Relaxed point defects in Zr3N4 (I-43d)

Each is one defect in a periodic cell, named by the atoms that it adds and removes. Nearby atoms may have rearranged, and its site needn't be the most stable one. Unless it was free, the lattice is the bulk crystal's, which may come from another functional.

One interstitial H atom (HN16Zr12), relaxed in r2SCAN with the lattice free:
29
Lattice="-6.7288 -0.0008 -0.0186 -0.0009 -6.9187 -0.186 0.0187 0.1858 6.861" pbc="T T T"
Zr -1.705 -5.974 -0.119
N -6.286 -6.597 0.169
N -0.383 -3.961 0.32
Zr -6.673 -1.924 0.683
H -6.536 -6.739 1.177
N -2.049 -1.263 1.184
N -4.589 -2.088 1.268
Zr -2.571 -3.416 1.603
Zr -4.191 0.033 1.721
N -4.61 -4.773 1.915
N -2.058 -5.586 2.017
Zr -6.686 -4.955 2.55
N -0.37 -2.875 2.894
N -6.275 -0.24 2.979
Zr -1.625 -0.838 3.29
Zr -4.972 -2.439 3.429
N -2.921 -3.016 3.71
N -3.738 -0.392 3.846
Zr -3.31 -5.169 4.053
N -5.428 -4.636 4.523
N -1.223 -5.45 4.617
Zr -0.869 -3.319 5.041
Zr -5.923 0.106 5.087
N -1.227 -1.204 5.434
N -5.421 -2.045 5.535
Zr -3.308 -1.49 6.005
N -3.731 -6.278 6.215
N -2.899 -3.669 6.342
Zr -4.96 -4.232 6.621

One interstitial Co atom (CoN40Zr30, net moment 1 μB), relaxed in r2SCAN with the lattice free:
71
Lattice="6.8961 -0.0227 -6.7243 0.0216 -6.9168 -6.7254 -3.4659 3.4739 -10.093" pbc="T T T"
Zr 3.464 -1.689 -21.013
N 3.875 -3.874 -20.606
N 2.123 -2.175 -18.912
Zr 4.48 -3.512 -18.537
Zr 2.514 -0.011 -18.486
N -0.344 -3.212 -17.252
N 0.344 -0.238 -17.252
Zr 1.916 -2.928 -16.899
N -3.035 -3.052 -16.424
N 3.983 -3.095 -16.387
N 3.053 -0.42 -16.433
Co 0.006 -1.726 -16.207
Zr 3.439 1.713 -16.032
Zr 3.525 -5.301 -15.946
N 1.391 -4.845 -15.567
N 1.336 2.219 -15.561
N 5.632 -5.642 -15.528
Zr -1.087 -3.561 -15.092
Zr 1.072 0.13 -15.08
N 1.332 -2.134 -14.762
N -1.35 -1.298 -14.768
Zr 3.422 -1.764 -14.319
N 3.848 -3.883 -13.883
N 3.04 0.404 -13.897
Zr 1.716 -4.299 -13.488
Zr -1.736 0.863 -13.49
Zr 5.223 -6.113 -13.422
Zr 1.722 2.715 -13.44
N -0.433 -3.881 -13.058
N 0.413 0.446 -13.062
N -0.441 3.06 -13.065
Zr 0.018 -1.701 -12.679
N 2.131 -2.148 -12.218
N -2.124 -1.326 -12.211
N 4.728 -1.309 -12.186
Zr 4.349 -3.493 -11.796
Zr 2.577 -0.019 -11.784
N 2.149 -4.763 -11.377
N -2.156 1.312 -11.388
N 4.771 1.264 -11.365
N 2.174 2.096 -11.396
N 4.761 -5.608 -11.342
Zr -0.015 1.68 -10.969
Zr 0.03 -5.213 -10.925
N -0.402 -3.068 -10.525
N 6.483 -3.046 -10.487
N 0.427 -0.462 -10.532
Zr 1.717 -2.633 -10.117
Zr 5.199 -0.885 -10.086
Zr -1.736 -0.814 -10.12
N 3.868 -3.054 -9.701
N 3.047 -0.458 -9.685
Zr 3.453 -5.178 -9.235
N -1.327 1.255 -8.858
N 1.332 -4.758 -8.818
Zr -0.977 -3.426 -8.453
Zr 0.877 -0.004 -8.44
N 1.271 -2.114 -8.022
N 5.617 -1.35 -8.001
N -1.317 -1.286 -7.992
Zr 3.454 -1.689 -7.595
N 3.052 0.432 -7.147
Zr 1.553 -4.012 -6.802
Zr -1.743 0.771 -6.745
N -0.516 -3.841 -6.286
N 0.411 0.436 -6.331
Zr -0.051 -1.658 -5.888
N 2.079 -2.069 -5.471
Zr 2.547 0.018 -5.061
N 0.407 -0.411 -3.779
Zr 0.923 0 -1.673

One interstitial Al atom (AlN40Zr30), relaxed in r2SCAN with the lattice free:
71
Lattice="6.9929 0.0305 -6.6748 -0.0151 -6.987 -6.6587 -3.4659 3.4936 -9.9959" pbc="T T T"
Zr 3.53 -1.72 -20.849
N 4.035 -3.896 -20.398
N 2.183 -2.169 -18.72
Zr 4.623 -3.414 -18.297
Zr 2.374 -0.037 -18.273
N -0.415 -3.11 -17.1
N 0.456 -0.399 -17.046
Zr 1.802 -2.888 -16.686
N 3.952 -3.082 -16.25
N 3.148 -0.407 -16.272
N -3.123 -3.103 -16.231
Zr 3.531 1.78 -15.858
Zr 3.555 -5.247 -15.826
N 5.664 -5.615 -15.352
N 1.36 -4.819 -15.402
N 1.402 2.114 -15.298
Zr 1.319 -0.253 -15.11
Zr -0.963 -3.518 -14.988
N 1.414 -2.263 -14.578
N -1.338 -1.419 -14.603
Al 0.013 1.744 -14.19
Zr 3.647 -1.798 -14.119
N 3.966 -3.915 -13.681
N 3.177 0.355 -13.728
Zr 1.749 -4.142 -13.371
Zr 5.198 -6.159 -13.292
Zr -2.013 0.58 -13.155
Zr 2.026 2.963 -13.198
N -0.312 3.144 -13.072
N 0.346 0.388 -13.044
N -0.392 -3.874 -12.886
Zr 0.037 -1.698 -12.531
N 2.159 -2.101 -12.061
N -2.165 -1.322 -12.071
N 4.832 -1.313 -12.06
Zr 2.605 0.007 -11.665
Zr 4.476 -3.478 -11.593
N 4.871 -5.569 -11.267
N 2.102 -4.71 -11.216
N -2.166 1.363 -11.232
N 4.819 1.363 -11.243
N 2.16 2.164 -11.249
Zr -0.013 1.732 -10.886
Zr -0.077 -5.195 -10.794
N -0.411 -3.036 -10.367
N 6.433 -3.041 -10.374
N 0.431 -0.371 -10.424
Zr 1.759 -2.667 -9.992
Zr -1.709 -0.792 -9.971
Zr 5.256 -0.788 -9.975
N 3.11 -0.392 -9.588
N 3.857 -3.094 -9.546
Zr 3.416 -5.256 -9.137
N 1.298 -4.802 -8.673
N -1.298 1.312 -8.741
Zr -0.881 -3.527 -8.289
Zr 0.974 0.054 -8.335
N 1.378 -2.116 -7.897
N -1.283 -1.355 -7.911
N 5.609 -1.32 -7.881
Zr 3.474 -1.701 -7.443
N 3.051 0.456 -7.071
Zr -1.758 0.806 -6.658
Zr 1.778 -4.248 -6.606
N -0.336 -3.872 -6.217
N 0.39 0.439 -6.246
Zr -0.034 -1.736 -5.825
N 2.063 -2.072 -5.279
Zr 2.269 0.288 -5.119
N 0.326 -0.324 -3.692
Zr 0.895 0.051 -1.636

One interstitial Mg atom (MgN40Zr30), relaxed in r2SCAN with the lattice free:
71
Lattice="-6.7106 -7.0104 -0.0354 -6.6896 0.0152 6.9713 -10.0339 3.457 -3.4777" pbc="T T T"
N -16.363 -3.196 -3.094
Zr -10.031 1.673 -2.69
N -12.132 2.123 -2.185
N -7.968 1.259 -2.125
Zr -12.56 -0.062 -1.781
Zr -14.2 -3.706 -1.687
N -12.118 -2.179 -1.375
N -7.98 -1.413 -1.409
N -14.673 -1.482 -1.251
Zr -10.045 -1.783 -0.826
Zr -16.771 -1.832 -0.607
N -10.444 0.398 -0.462
N -16.333 -3.991 -0.413
N -9.617 -3.879 -0.392
N -3.715 0.529 -0.399
Zr -11.673 2.425 -0.06
Zr -8.327 -5.897 0.03
Zr -11.658 -4.484 -0.009
Zr -15.085 0.917 -0.005
Zr -8.361 0.853 0.058
Zr -5.145 -4.838 0.225
N -13.755 -3.986 0.417
N -7.09 -3.966 0.369
N -6.283 0.333 0.373
N -12.995 0.354 0.358
N -13.79 2.956 0.414
Zr -13.449 -1.793 0.669
Zr -6.629 -1.799 0.677
N -11.301 -2.122 1.229
N -18.026 -2.189 1.316
N -15.488 -1.415 1.317
N -8.72 -1.328 1.262
N -4.65 -2.142 1.384
Zr -9.14 -3.44 1.739
Zr -4.23 -0.027 1.74
Zr -10.902 0.061 1.678
Zr -15.908 -3.585 1.753
Zr -17.674 -0.008 1.754
N -11.345 -4.93 2.07
N -11.325 2.146 2.11
N -8.779 -5.688 2.167
N -15.481 1.281 2.153
N -8.736 1.316 2.154
Zr -13.409 1.762 2.627
Zr -13.364 -5.231 2.664
N -13.785 -3.061 3.034
N -12.991 -0.39 3.031
N -20.493 -3.215 3.139
N -7.142 -3.106 3.082
N -6.308 -0.383 3.091
Zr -11.812 -2.261 3.226
N -19.742 -0.456 3.163
Zr -15.079 -0.972 3.415
Zr -8.377 -0.922 3.399
Zr -18.446 -2.605 3.479
N -16.363 -3.144 3.847
N -9.742 -3.119 3.771
N -17.148 -0.431 3.849
N -10.427 -0.335 3.794
Zr -9.967 -5.481 4.015
Zr -16.738 -5.286 4.267
N -14.671 -5.627 4.814
N -12.099 -4.973 4.821
N -18.813 -4.845 4.811
Zr -14.202 -3.501 5.158
Mg -10.948 -3.494 5.244
Zr -5.937 -0.035 5.194
Zr -12.613 0.069 5.202
N -12.064 -1.978 5.581
N -7.972 -1.317 5.59
Zr -9.933 -1.446 6.34
